Relaxed structures: R-3m MoB2(10-14) on P63/mmc Ru(10-10)

3 cells of MoB2(10-14) on 6 of Ru(10-10), with [3-2-1-1] along [1-210]; the film is strained by +2.7% and −4.3% in the plane and +0.4% along its normal. The learned potential PET-MAD placed the film on the substrate, for up to three pairs of terminations. DFT then relaxed up to 6 Å on each side of the interface, with the rest of the substrate held and the rest of the film rigid, and the same atoms of each slab alone.

The interface (60 B, 30 Mo and 60 Ru atoms), relaxed in r2SCAN+rVV10:
150
Lattice="-8.0975 0 0 -2.6992 -8.5338 0 0 0 35.84" pbc="T T F"
Ru -8.097 -5.338 7.026
Ru -5.397 -5.338 7.026
Ru -2.698 -5.338 7.026
Ru -8.097 -1.071 7.026
Ru -5.397 -1.071 7.026
Ru -2.698 -1.071 7.026
Ru -9.445 -7.471 7.688
Ru -6.746 -7.471 7.688
Ru -4.047 -7.471 7.688
Ru -6.746 -3.204 7.688
Ru -4.047 -3.204 7.688
Ru -1.348 -3.204 7.688
Ru -9.448 -5.335 9.211
Ru -6.749 -5.335 9.211
Ru -4.05 -5.335 9.211
Ru -6.749 -1.068 9.211
Ru -4.05 -1.068 9.211
Ru -1.35 -1.068 9.211
Ru -8.098 -7.469 9.981
Ru -5.399 -7.469 9.981
Ru -2.699 -7.469 9.981
Ru -8.098 -3.202 9.981
Ru -5.399 -3.202 9.981
Ru -2.699 -3.202 9.981
Ru -8.098 -5.334 11.566
Ru -5.399 -5.334 11.566
Ru -2.7 -5.334 11.566
Ru -8.098 -1.067 11.566
Ru -5.399 -1.067 11.566
Ru -2.7 -1.067 11.566
Ru -6.746 -7.478 12.343
Ru -4.052 -7.485 12.337
Ru -6.744 -3.183 12.338
Ru -4.041 -3.191 12.335
Ru -9.449 -7.473 12.356
Ru -1.351 -3.197 12.352
Ru -9.452 -5.339 13.892
Ru -6.718 -5.327 13.873
Ru -4.075 -5.345 13.868
Ru -6.732 -1.062 13.937
Ru -4.043 -1.072 13.927
Ru -1.36 -1.069 13.94
Ru -8.048 -7.457 14.658
Ru -5.393 -7.465 14.692
Ru -2.738 -7.47 14.676
Ru -8.062 -3.2 14.659
Ru -5.391 -3.208 14.665
Ru -2.738 -3.22 14.655
Ru -2.74 -5.368 16.213
Ru -8.056 -5.307 16.172
Ru -5.373 -5.332 16.21
Ru -5.368 -1.067 16.234
Ru -8.094 -1.069 16.259
Ru -2.744 -1.065 16.258
Ru -9.407 -7.353 16.787
Ru -1.381 -3.308 16.798
Ru -6.746 -7.383 17.05
Ru -4.016 -3.255 17.035
Ru -6.686 -3.206 16.986
Ru -4.095 -7.499 17.086
B -7.235 -4.698 18.442
B -8.206 -7.526 18.639
B -3.361 -6.119 18.572
Mo -9.393 -5.371 18.629
B -6.323 -1.774 18.558
B -2.516 -3.27 18.678
B -1.615 -0.493 18.671
Mo -10.282 -8.363 18.821
Mo -8.511 -2.416 18.815
B -7.365 -6.2 19.321
B -6.493 -3.346 19.332
B -5.548 -0.547 19.43
Mo -5.271 -5.396 19.487
Mo -6.186 -8.25 19.602
B -4.042 -7.497 19.603
B -3.135 -4.658 19.605
Mo -4.366 -2.538 19.623
B -2.272 -1.77 19.683
B -2.827 -7.967 20.944
B -1.907 -5.143 20.889
Mo -7.89 -4.384 20.934
Mo -8.783 -7.226 20.963
B -6.662 -6.447 20.955
B -5.766 -3.622 20.971
B -1.036 -2.276 20.96
Mo -6.977 -1.555 21.011
B -4.875 -0.768 21.04
B -6.786 -7.991 21.816
B -5.877 -5.16 21.771
B -4.986 -2.326 21.832
Mo -4.666 -7.216 21.886
Mo -3.754 -4.389 21.869
Mo -2.865 -1.54 21.92
B -2.506 -6.485 21.964
B -1.613 -3.658 21.963
B -0.709 -0.802 21.993
B -9.385 -6.973 23.218
B -8.485 -4.135 23.208
B -7.587 -1.288 23.231
Mo -7.266 -6.199 23.271
Mo -6.364 -3.382 23.28
Mo -5.462 -0.524 23.292
B -6.029 -8.29 23.374
B -5.123 -5.453 23.356
B -4.229 -2.615 23.379
B -5.248 -6.997 24.171
Mo -3.105 -6.24 24.231
B -4.348 -4.152 24.171
Mo -2.205 -3.395 24.231
B -3.449 -1.307 24.171
Mo -1.305 -0.55 24.231
B -9.978 -8.325 24.298
B -9.078 -5.481 24.298
B -8.178 -2.636 24.298
Mo -6.608 -8.063 25.62
B -7.827 -5.978 25.553
Mo -5.708 -5.218 25.62
B -6.927 -3.133 25.553
Mo -4.808 -2.374 25.62
B -6.028 -0.289 25.553
B -4.461 -7.308 25.713
B -3.562 -4.463 25.713
B -2.662 -1.619 25.713
B -3.686 -6.008 26.522
B -2.787 -3.163 26.522
B -1.887 -0.319 26.522
Mo -10.561 -8.094 26.566
B -8.456 -7.304 26.619
Mo -9.661 -5.25 26.566
B -7.556 -4.459 26.619
Mo -8.762 -2.405 26.566
B -6.656 -1.615 26.619
Mo -5.095 -7.066 27.885
Mo -4.195 -4.221 27.885
Mo -3.295 -1.376 27.885
B -7.171 -7.825 27.992
B -6.272 -4.98 27.992
B -5.372 -2.136 27.992
B -3.079 -6.256 28.267
B -2.179 -3.412 28.267
B -1.28 -0.567 28.267
B -7.091 -6.261 28.685
B -6.191 -3.417 28.685
B -5.292 -0.572 28.685
Mo -9.13 -7.053 28.76
Mo -8.23 -4.208 28.76
Mo -7.33 -1.363 28.76
B -3.08 -7.851 28.866
B -2.18 -5.007 28.866
B -1.28 -2.162 28.866

The strained slab of R-3m MoB2(10-14) alone (60 B and 30 Mo atoms), relaxed in r2SCAN+rVV10:
90
Lattice="-8.0975 0 0 -2.6992 -8.5338 0 0 0 24" pbc="T T F"
B -8.198 -7.459 6.888
B -7.298 -4.614 6.888
B -6.399 -1.77 6.888
Mo -10.264 -8.243 6.994
B -3.285 -6.212 7.046
Mo -9.364 -5.398 6.994
B -2.386 -3.367 7.046
Mo -8.464 -2.554 6.994
B -1.486 -0.523 7.046
B -7.273 -6.214 7.429
B -6.373 -3.369 7.431
B -5.473 -0.525 7.429
B -4.078 -7.498 7.786
B -3.178 -4.654 7.787
B -2.279 -1.809 7.786
Mo -6.178 -8.225 7.874
Mo -5.279 -5.381 7.874
Mo -4.379 -2.536 7.874
B -2.791 -8.007 9.133
B -1.891 -5.162 9.133
B -0.992 -2.318 9.133
Mo -8.764 -7.228 9.203
B -6.665 -6.452 9.235
Mo -7.864 -4.384 9.203
B -5.766 -3.608 9.235
Mo -6.965 -1.539 9.203
B -4.866 -0.763 9.235
B -6.762 -8.007 10.04
B -5.862 -5.163 10.04
B -4.963 -2.318 10.04
Mo -4.627 -7.253 10.158
B -2.496 -6.502 10.201
Mo -3.727 -4.408 10.158
B -1.596 -3.657 10.201
Mo -2.827 -1.564 10.158
B -0.696 -0.813 10.201
B -9.358 -6.993 11.451
Mo -7.231 -6.228 11.524
B -8.459 -4.149 11.451
Mo -6.332 -3.383 11.524
B -7.559 -1.304 11.451
Mo -5.432 -0.538 11.524
B -6.009 -8.307 11.607
B -5.109 -5.462 11.607
B -4.21 -2.618 11.607
B -5.218 -7.013 12.406
B -4.319 -4.168 12.406
B -3.419 -1.324 12.406
B -9.948 -8.342 12.533
Mo -3.075 -6.256 12.466
B -9.048 -5.497 12.533
Mo -2.175 -3.411 12.466
B -8.148 -2.653 12.533
Mo -1.275 -0.567 12.466
B -7.797 -5.994 13.788
B -6.897 -3.15 13.788
B -5.997 -0.305 13.788
Mo -6.578 -8.079 13.855
B -4.431 -7.324 13.947
Mo -5.678 -5.235 13.855
B -3.531 -4.48 13.947
Mo -4.778 -2.39 13.855
B -2.632 -1.635 13.947
Mo -10.531 -8.111 14.801
B -3.656 -6.024 14.757
Mo -9.631 -5.266 14.801
B -2.757 -3.18 14.757
Mo -8.732 -2.421 14.801
B -1.857 -0.335 14.757
B -8.426 -7.32 14.854
B -7.526 -4.476 14.854
B -6.627 -1.631 14.854
Mo -5.065 -7.082 16.12
Mo -4.165 -4.237 16.12
Mo -3.265 -1.393 16.12
B -7.141 -7.841 16.227
B -6.242 -4.997 16.227
B -5.342 -2.152 16.227
B -3.049 -6.273 16.502
B -2.149 -3.428 16.502
B -1.25 -0.584 16.502
B -7.061 -6.278 16.92
B -6.161 -3.433 16.92
B -5.262 -0.588 16.92
Mo -9.1 -7.069 16.995
Mo -8.2 -4.224 16.995
Mo -7.3 -1.38 16.995
B -3.05 -7.868 17.101
B -2.15 -5.023 17.101
B -1.25 -2.179 17.101
